Relaxed structures: amorphous Si51Al37Zr12 oxide

A learned potential made each cell by melting and quenching, and DFT then relaxed it at 0 K.

A cell of the glass, with its volume free (Al14O65Si18Zr4), relaxed in r2SCAN+rVV10:
101
Lattice="10.8519 0 0 0 10.8519 0 0 0 10.8519" pbc="T T T"
O 6.606 2.704 0.039
O 4.097 2.988 0.033
O 5.669 5.197 0.052
O 9.308 3.971 0.222
Si 1.951 5.567 0.295
O 8.851 1.046 0.419
Si 8.956 7.333 0.369
O 9.977 8.647 0.526
Si 3.996 1.502 0.612
O 1.247 6.989 0.82
O 2.467 1.063 1.014
O 6.619 10.281 1.015
O 1.457 9.646 1.139
Zr 8.201 2.842 1.199
Si 0.556 8.327 1.318
O 9.159 6.479 1.636
O 4.154 9.419 1.628
O 2.154 4.68 1.695
Al 5.896 5.643 1.833
O 4.869 1.181 1.97
O 5.913 7.416 2.013
Al 2.704 10.466 2.121
O 7.337 4.643 2.315
Si 6.112 0.204 2.374
O 4.496 5.267 2.721
O 7.288 1.214 2.791
Si 5.044 8.542 2.765
O 0.183 8.069 2.89
Al 8.635 5.627 3.036
O 9.37 10.351 2.997
O 9.37 2.388 3.051
Si 3.011 4.856 3.092
O 5.907 9.833 3.412
Si 8.769 0.903 3.478
O 10.322 5.007 3.508
O 2.517 0.139 3.705
Al 0.479 6.482 3.812
O 4.061 8.043 3.904
O 2.151 5.984 3.963
O 3.219 3.589 4.145
Al 10.402 3.3 4.204
O 8.191 6.764 4.195
Al 10.186 9.166 4.179
O 0.759 2.097 4.394
Si 1.422 0.655 4.786
O 0.349 10.319 4.929
O 8.496 0.988 5.069
O 10.764 7.536 5.155
O 8.661 9.223 5.309
Al 7.765 7.694 5.535
Si 3.962 3.684 5.61
Zr 3.933 7.148 5.663
O 9.742 3.818 5.771
O 4.318 5.25 5.848
O 5.31 2.826 5.877
O 6.016 7.372 5.921
Si 8.419 10.648 6.144
O 2.126 0.851 6.248
O 2.255 8.026 6.249
Si 0.788 7.452 6.554
O 3.003 3.264 6.838
O 6.963 4.505 6.766
O 6.986 10.39 6.813
O 0.808 5.882 6.919
Al 8.471 3.681 7.018
Al 0.076 4.337 7.079
Al 6.543 6.122 7.106
O 8.172 7.026 7.131
O 9.647 10.824 7.173
Si 2.038 2.056 7.326
Si 6.031 2.766 7.383
O 7.597 2.258 7.473
O 0.634 2.782 7.481
O 0.098 8.431 7.639
O 4.668 9.638 7.689
O 5.314 1.338 7.913
O 3.985 7.08 8.002
Si 5.876 10.705 7.955
O 9.558 4.419 8.219
Si 10.161 9.692 8.199
Si 3.831 8.584 8.587
O 5.462 3.746 8.668
O 2.339 1.399 8.786
O 6.4 6.569 8.807
O 8.771 9.088 8.814
Al 7.988 7.437 8.864
O 2.446 9.217 9.083
O 6.519 10.3 9.43
O 10.789 10.474 9.473
Al 4.814 6.465 9.693
Al 10.052 4.875 9.83
O 9.291 6.521 9.828
Zr 1.86 0 10.001
O 4.705 8.296 10.008
O 0.884 4.915 10.146
Si 5.474 3.658 10.284
O 4.225 0.261 10.415
O 3.309 5.94 10.411
Zr 8.334 10.206 10.596
O 7.609 8.06 10.717
Al 5.279 9.748 10.801

A cell of the glass, with its volume free (Al12O64Si18Zr5), relaxed in r2SCAN+rVV10:
99
Lattice="10.9716 0 0 0 10.9716 0 0 0 10.9716" pbc="T T T"
Zr 1.265 3.4 0.128
Si 7.911 9.436 0.067
O 6.88 8.215 0.201
O 1.238 10.434 0.303
O 4.307 7.132 0.48
O 2.939 4.363 0.726
Al 7.572 6.713 0.674
Zr 7.526 3.696 0.906
Al 10.219 7.794 0.985
O 10.662 4.188 1.128
O 6.398 5.51 1.196
O 8.017 10.3 1.432
O 1.389 2.256 1.736
O 2.898 9.014 1.716
Si 1.434 9.722 1.742
O 5.718 3.172 1.827
Zr 4.44 4.929 1.816
O 8.461 2.315 1.884
Si 4.122 8.027 1.861
O 8.778 7.176 1.997
O 0.306 8.643 2.04
O 5.417 8.871 2.393
O 3.689 1.377 2.638
Si 10.239 4.427 2.619
Si 2.111 1.39 2.848
O 8.604 4.711 2.755
O 4.05 6.793 2.911
Si 7.735 10.684 2.935
O 1.458 10.877 2.894
Al 5.292 1.879 2.964
O 6.535 0.72 3.075
O 10.926 5.767 3.277
Al 8.96 2.131 3.547
Al 8.371 6.297 3.54
O 10.463 3.124 3.606
O 9.111 0.317 3.66
O 4.134 4.519 3.74
O 6.709 6.909 3.816
Si 6.19 8.464 3.756
O 7.48 9.392 3.92
O 1.97 1.994 4.449
O 5.084 2.309 4.733
Zr 4.956 5.94 4.843
O 7.926 2.473 4.933
Si 10.924 5.876 4.925
O 4.068 10.851 4.873
O 5.108 8.416 4.994
O 2.509 8.764 5.106
Al 3.6 1.491 5.228
Al 0.498 2.855 5.202
O 9.258 6.05 5.167
O 6.457 4.784 5.263
Al 9.79 10.924 5.301
Al 6.408 3.092 5.519
O 0.661 4.571 5.46
Si 3.916 9.44 5.541
O 10.238 1.641 5.586
O 0.601 7.167 5.57
O 10.957 9.719 5.586
Si 1.111 8.638 5.943
O 8.517 0.103 6.535
Al 8.683 2.172 6.57
O 3.238 1.684 6.908
O 4.87 6.278 6.859
O 7.474 7.155 6.907
O 9.269 3.935 6.998
Al 8.664 5.727 7.02
O 3.15 4.284 7.073
O 6.833 2.652 7.241
O 0.848 2.765 7.197
O 4.009 9.542 7.159
O 1.559 8.725 7.51
Si 2.409 2.863 7.557
Si 6.231 6.54 7.698
O 7.101 5.11 8.056
Al 10.408 3.238 8.213
O 9.328 1.828 8.294
Si 2.818 9.433 8.263
O 9.673 6.273 8.359
Zr 8.98 10.844 8.491
Si 6.632 3.613 8.581
Si 3.648 4.566 8.615
O 5.082 3.928 8.92
O 2.372 10.836 8.929
O 10.788 10.473 9.011
O 5.689 7.115 9.124
O 2.598 3.354 9.159
O 3.352 5.954 9.324
O 3.409 8.554 9.48
O 10.759 4.279 9.571
Si 1.043 0.163 9.84
Si 4.229 7.232 9.822
O 7.573 10.44 9.798
O 7.308 3.105 9.935
Si 9.979 5.754 9.854
O 0.767 1.744 9.986
O 8.535 5.523 10.702
O 10.903 6.626 10.839
O 9.367 8.796 10.799

A cell of the glass, with its volume free (Al14O67Si19Zr4), relaxed in r2SCAN+rVV10:
104
Lattice="10.9942 0 0 0 10.9942 0 0 0 10.9942" pbc="T T T"
O 2.5 10.352 0.157
O 10.96 9.666 0.294
O 10.245 4.232 0.386
Si 3.802 0.267 0.462
Si 3.328 4.675 0.712
O 5.066 10.294 0.681
O 1.796 4.169 0.759
O 8.096 2.887 0.944
O 7.335 6.107 0.933
Si 1.396 9.599 1.034
O 4.491 3.654 1.203
O 1.814 8.079 1.386
Si 9.52 3.392 1.538
O 6.763 8.596 1.498
O 3.456 6.045 1.555
O 3.686 1.242 1.758
Si 7.693 7.344 1.876
O 9.237 7.756 1.94
O 10.378 2.036 2.032
Si 5.481 9.425 1.98
Si 3.021 7.42 2.287
O 4.273 8.4 2.305
O 1.241 10.518 2.339
Si 4.336 2.582 2.425
O 9.402 4.245 2.891
O 5.711 2.182 3.289
O 5.714 10.339 3.254
O 3.364 3.281 3.497
Si 10.336 1.731 3.612
O 7.499 7.158 3.579
Al 9.388 8.012 3.651
O 2.469 7.3 3.814
Si 0.908 10.081 3.834
O 0.121 8.668 3.9
O 10.759 0.238 4.225
O 8.802 1.703 4.176
Al 10.251 4.81 4.296
O 6.701 4.906 4.301
O 8.569 9.429 4.288
O 0.221 2.715 4.54
O 10.059 6.582 4.458
Al 5.404 0.353 4.582
Zr 7.077 3.007 4.647
O 1.012 5.208 4.614
Al 0.827 7.104 4.559
O 2.255 9.991 4.664
Si 6.599 6.442 4.769
O 5.209 7.199 5.003
O 3.881 1.147 5.14
Al 3.757 2.89 5.123
O 6.846 0.905 5.425
Zr 8.676 10.908 5.378
O 9.166 4.111 5.486
O 5.298 3.368 5.755
O 3.294 5.697 5.916
O 4.905 10.082 5.902
Si 1.9 4.932 5.971
Zr 3.478 7.728 6.028
Al 3.034 10.843 5.995
Al 0.827 2.265 6.137
O 2.285 3.311 6.07
O 1.399 7.502 6.189
O 7.292 6.487 6.359
O 1.528 0.767 6.634
O 10.164 10.205 6.771
O 7.516 9.613 6.941
O 7.514 3.13 6.96
Si 9.095 3.569 7.005
O 10.311 2.402 7.185
O 0.909 5.112 7.217
O 2.617 9.591 7.178
Si 5.868 9.754 7.204
Al 5.822 3.609 7.409
Al 8.693 6.25 7.521
O 9.837 7.518 7.477
O 5.292 8.248 7.506
Al 0.947 10.29 7.54
Al 9.086 9.116 7.703
O 5.178 5.261 7.838
Al 6.182 6.814 7.887
O 9.344 4.755 8.02
O 5.012 2.372 8.204
Zr 0.897 6.876 8.212
O 3.038 6.829 8.314
O 5.643 10.798 8.397
O 0.621 8.954 8.802
O 7.641 6.679 8.865
Al 10.568 1.999 9.013
O 0.164 0.32 9.063
Si 4.134 5.887 9.057
Si 5.342 1.194 9.212
O 9.106 9.596 9.365
O 8.955 2.268 9.501
O 0.752 3.11 9.548
O 7.003 4.132 9.83
O 5.376 6.671 9.761
Si 10.62 9.886 9.756
O 0.712 5.816 9.872
O 3.998 1.063 10.086
O 3.556 4.833 10.087
O 6.574 1.547 10.202
Al 6.918 5.823 10.296
Si 7.666 2.735 10.359
Si 0.659 4.343 10.578

A cell of the glass, with its volume free (Al14O67Si19Zr4), relaxed in r2SCAN+rVV10:
104
Lattice="11.114 0 0 0 11.114 0 0 0 11.114" pbc="T T T"
Si 4.717 5.25 0.118
Al 4.337 10.876 0.095
O 2.084 8.417 0.329
O 4.679 1.379 0.611
O 9.041 3.535 0.625
Zr 6.384 8.699 0.725
Si 10.174 10.925 0.697
O 4.488 6.753 0.791
O 0.607 10.563 0.77
O 7.263 10.331 1.012
O 8.605 7.676 1.128
O 4.952 4.028 1.22
Al 3.389 8.039 1.361
O 4.493 9.551 1.39
Si 4.261 2.569 1.596
O 2.629 2.794 1.739
O 10.289 5.689 1.712
Si 9.859 4.146 1.852
O 0.042 3.246 2.124
O 9.63 0.01 2.187
Si 9.672 7.101 2.207
O 10.764 8.231 2.55
Al 7.713 10.994 2.587
O 7.591 1.657 2.769
Si 1.509 3.166 2.828
O 6.255 8.266 2.767
O 4.638 2.057 3.12
O 8.758 4.095 3.111
O 3.382 8.163 3.113
O 6.038 10.795 3.319
O 1.847 4.658 3.429
Al 4.866 9.3 3.405
O 8.786 6.795 3.543
O 8.41 9.629 3.591
Zr 10.457 9.8 3.715
O 1.18 10.607 3.683
Si 8.064 2.729 3.816
Si 5.093 0.805 4.03
Al 7.538 8.077 3.986
O 1.337 2.14 4.06
Al 8.056 5.379 4.526
O 3.993 10.759 4.453
O 6.974 3.717 4.656
O 1.255 7.055 4.666
Si 1.206 0.689 4.791
Si 1.786 5.518 4.777
Al 3.149 7.773 4.797
O 8.982 2.138 4.94
O 6.815 6.581 4.862
O 4.808 8.423 5.152
O 5.826 1.438 5.319
O 3.315 5.979 5.265
O 10.796 0.357 5.398
O 9.364 4.932 5.586
O 10.197 8.534 5.603
O 7.562 8.742 5.753
Si 6.057 2.944 5.898
O 0.917 4.783 5.89
O 2.286 8.927 5.898
O 2.194 0.631 6.033
O 4.689 3.717 6.059
Al 0.757 8.05 6.103
Al 3.29 10.411 6.146
Al 6.07 7.682 6.151
Al 9.83 1.527 6.266
Si 10.559 4.572 6.542
Al 4.222 5.243 6.655
Si 8.872 8.4 6.692
O 10.75 2.948 6.97
O 5.607 6.209 7.112
O 6.95 2.821 7.207
O 8.356 7.021 7.419
O 0.551 7.435 7.65
O 4.223 10.312 7.575
O 9.047 0.964 7.693
O 3.144 5.423 7.943
O 6.007 8.472 7.903
O 9.301 9.392 7.868
O 10.442 5.237 7.98
O 6.588 0.04 8.324
Al 7.447 1.518 8.256
O 0.498 1.057 8.459
Si 0.369 2.636 8.522
Si 5.519 9.98 8.458
Zr 6.794 6.673 8.722
O 1.738 3.415 8.763
Si 0.017 6.47 8.809
Zr 10.291 10.73 8.912
Si 2.396 4.848 9.214
O 0.725 9.619 9.426
O 10.376 3.175 9.565
O 1.212 5.837 9.692
O 7.801 2.293 9.777
O 10.052 7.055 9.821
O 7.374 8.021 10.108
O 5.282 9.799 10.104
O 5.931 5.515 10.155
Si 9.192 2.556 10.466
O 3.394 4.699 10.469
O 2.779 10.851 10.544
Al 9.055 8.147 10.604
O 9.88 1.086 10.833
Si 1.606 9.81 10.78
O 9.529 9.827 10.751

A cell of the glass, with its volume free (Al12O64Si18Zr5), relaxed in r2SCAN+rVV10:
99
Lattice="10.7715 0 0 0 10.7715 0 0 0 10.7715" pbc="T T T"
O 8.604 10.261 0.041
O 2.827 0.195 0.108
O 3.099 7.979 0.096
Si 2.929 3.616 0.501
O 9.37 1.819 0.719
Zr 5.076 7.795 0.698
O 7.459 8.084 0.711
O 7.144 3.629 0.825
O 3.804 4.936 0.888
O 10.187 7.118 0.869
Si 7.418 5.179 0.978
O 0.918 9.274 1.196
Si 8.489 0.595 1.29
O 5.176 9.623 1.338
O 6.069 6.019 1.376
O 6.974 0.68 1.95
O 2.354 3 1.884
Si 0.372 7.996 1.925
O 4.219 1.274 1.961
Al 8.538 7.538 2.029
Si 5.415 0.2 2.198
Al 4.729 5.301 2.32
O 8.35 5.722 2.304
O 9.291 0.078 2.647
O 4.134 7.001 2.567
O 1.481 7.072 2.645
Si 2.812 1.673 2.729
O 1.452 0.822 2.925
O 9.902 8.341 2.927
O 5.287 4.131 3.381
O 7.608 8.219 3.429
Al 10.651 0.826 3.614
Si 2.808 6.988 3.579
O 5.09 10.593 3.752
Al 8.799 9.562 3.914
Al 8.227 5.623 4.087
O 9.973 2.315 4.231
O 3.351 1.852 4.286
O 2.926 5.552 4.312
O 2.859 8.23 4.601
O 7.798 3.934 4.651
O 6.713 6.213 4.753
O 10.24 10.254 4.84
Si 4.369 0.734 4.915
Al 5.997 4.552 4.856
O 9.671 6.087 4.87
O 7.464 10.124 4.969
Al 6.799 8.116 5.065
Si 9.02 3.008 5.299
O 5.546 1.492 5.695
O 5.23 8.298 5.829
Si 3.704 8.789 5.89
O 3.602 10.414 5.853
Al 6.994 0.622 6.027
O 8.291 1.887 6.241
O 4.936 4.539 6.23
Zr 2.75 4.651 6.164
Si 10.287 5.538 6.243
O 8.191 8.122 6.216
O 9.806 3.975 6.347
O 1.081 5.743 6.379
Si 10.598 10.175 6.459
O 0.937 0.587 6.561
O 1.722 3.05 6.665
O 0.404 8.69 6.812
O 2.949 8.207 7.244
O 9.392 10.521 7.438
Si 1.149 1.837 7.57
O 9.581 6.28 7.602
Si 8.294 7.367 7.587
O 6.982 0.454 7.821
O 7.004 6.478 7.805
Al 8.761 1.308 7.909
O 3.314 5.393 7.991
Si 1.487 8.353 7.984
Zr 5.429 5.371 8.107
O 10.49 1.996 8.416
O 2.204 1.582 8.712
O 4.436 0.339 8.778
O 1.144 6.989 8.93
O 5.874 3.807 9.032
O 8.682 8.135 9.045
Si 5.999 0.16 9.094
O 8.245 2.463 9.145
O 1.464 9.506 9.077
O 6.375 9.373 9.547
Si 3.349 1.14 9.721
O 4.876 6.606 9.721
Zr 2.859 6.12 9.819
Zr 9.974 6.12 9.82
Al 9.775 2.649 9.993
Al 6.781 2.808 10.092
O 10.235 4.294 10.083
Si 7.832 8.986 10.191
O 6.3 1.157 10.297
O 1.909 4.421 10.302
O 3.8 2.559 10.405
O 8.102 5.8 10.436
Al 2.065 9.455 10.707

A cell of the glass, with its volume free (Al14O65Si18Zr4), relaxed in r2SCAN+rVV10:
101
Lattice="10.8611 0 0 0 10.8611 0 0 0 10.8611" pbc="T T T"
O 9.415 1.731 0.045
O 2.625 7.214 0.25
Al 3.408 4.94 0.75
O 8.432 4.163 0.775
O 5.218 8.82 0.853
O 4.891 5.852 0.97
O 8.23 10.355 0.951
O 4.119 3.215 1.14
O 7.248 6.569 1.103
Si 8.456 5.556 1.526
O 9.995 6.066 1.464
Al 4.551 10.404 1.518
O 10.332 8.617 1.624
O 1.995 4.932 1.667
Al 9.901 1.868 1.791
Al 2.804 7.912 1.805
O 0.353 2.897 2.086
Al 9.326 9.871 2.156
O 3.084 9.581 2.279
Si 10.65 7.256 2.36
O 3.69 0.956 2.452
O 10.41 0.346 2.564
Si 4.089 2.529 2.654
Si 1.456 3.861 2.709
O 1.374 7.264 2.729
O 8.47 1.904 2.792
Zr 5.706 6.434 2.861
O 6.066 10.787 3.01
O 7.974 5.452 3.132
O 3.769 7.14 3.092
O 5.58 2.693 3.2
Al 6.874 1.569 3.384
O 2.805 3.181 3.387
O 6.391 8.175 3.409
O 8.398 9.914 3.667
O 9.91 7.133 3.793
Al 2.725 10.639 3.76
O 0.743 4.682 3.909
Si 6.814 9.615 3.953
Al 2.389 7.272 4.27
Si 8.81 6.11 4.391
Zr 9.737 0.796 4.495
O 5.433 5.406 4.496
O 1.218 0.335 4.657
O 1.867 8.903 4.672
O 3.817 0.066 5.104
O 7.582 1.426 5.074
O 10.392 2.544 5.127
Si 10.831 4.085 5.205
O 9.506 4.989 5.314
O 7.913 6.928 5.411
O 6.529 9.761 5.56
Si 0.897 9.86 5.604
O 10.141 10.055 5.629
O 2.964 6.488 5.659
O 5.219 2.153 5.953
O 2.692 2.279 6.03
Si 3.907 1.198 6.244
Zr 4.708 5.919 6.222
Si 6.791 2.14 6.316
O 0.992 4.358 6.413
O 7.386 3.673 6.485
O 10.576 7.323 6.735
O 5.598 7.602 6.749
Al 8.867 7.094 6.853
Si 2.219 3.483 6.964
Si 6.403 8.971 6.977
O 1.241 9.442 7.158
O 3.517 4.443 7.314
O 8.039 8.639 7.448
O 3.886 0.676 7.778
O 6.912 1.453 7.752
Si 7.464 4.58 7.837
O 8.451 5.806 7.933
Si 0.509 8.144 7.861
O 5.907 5.015 8.09
O 1.685 2.836 8.319
O 5.849 9.698 8.295
O 1.632 7.248 8.627
Al 4.309 4.628 8.891
O 10.189 8.553 8.947
Si 8.637 9.018 8.996
Al 4.378 10.389 8.979
O 7.868 3.544 9.097
Al 6.498 2.293 9.195
O 4.259 6.515 9.25
O 8.625 10.608 9.259
O 3.446 9.004 9.365
O 4.883 2.981 9.482
Si 2.934 7.518 9.544
Si 1.512 3.348 9.829
O 7.635 8.145 9.899
O 0.023 3.895 10.025
O 2.791 4.506 9.975
Al 9.245 3.456 10.291
Si 8.249 0.532 10.629
O 6.889 1.361 10.564
Zr 5.918 7.432 10.601
O 4.379 0.355 10.681
Al 3.824 2.043 10.652
O 2.085 2.124 10.694
